Crystal record: CsLuSeTe (Pmm2)

This crystal was modelled from CsScSeTe (Pmm2; itself a randomly generated crystal) by replacing Sc by Bi, then replacing Bi by Lu.

The geometry is from PBE (GPAW, 550 eV cutoff) under symmetry constraints. Single-point runs followed with the hybrid PBE0 (VASP) and LAK (VASP). Values from the machine-learned potential PET-MAD-S 1.6 follow a separate relaxation.

Computing times, on virtual CPUs of a shared server
Method | k-points | One run
PBE (GPAW) | 6×6×4 | 2 min on 2 CPUs
LAK (VASP) | 6×6×4 | not given
PBE0 (VASP) | 4×4×2 | not given
PET-MAD-S 1.6 | n/a | under 1 s on 1 CPU
One run is the wall time to compute the 4-atom cell from scratch, at fixed geometry with those k-points, plus any analysis of its bands, orbitals and charges, which differs between methods.

A machine-learned potential finds that this structure, once disturbed, distorts and gains at least 79 meV per atom. Spin-orbit coupling is left out of the properties listed below, though the crystal holds Te.

The crystal is orthorhombic (Pmm2). Its primitive cell in JSON:
{"lattice_angstrom": [[4.5122, 0.0, 0.0], [0.0, 4.7995, 0.0], [0.0, 0.0, 8.6863]], "species": ["Lu", "Se", "Te", "Cs"], "fractional": [[0.0, 0.0, 0.9956], [0.5, 0.0, 0.824], [0.0, 0.5, 0.1846], [0.5, 0.5, 0.5257]]}

Cs has 2 Se at 3.53 and 2 Te at 3.72 Å; Lu has 2 Se at 2.70 and 2 Te at 2.91 Å.

Property | Method and value
Band gap (eV) | PBE gives 1.55, PBE0 gives 3.00, LAK gives 1.69
Formation energy (eV/atom) | PBE gives −1.259, PET-MAD-S 1.6 gives −1.469
Volume per atom (Å³) | PBE gives 47.03, PET-MAD-S 1.6 gives 45.92
Harmonic-mean electron mass (m_e) | PBE gives 0.413

In PBE the gap is direct; the valence edge is mainly Te p. Local-orbital PBE in the program CP2K has no result, as it failed a test of convergence.

At 0 K, PET-MAD-S 1.6 finds it unstable against strain.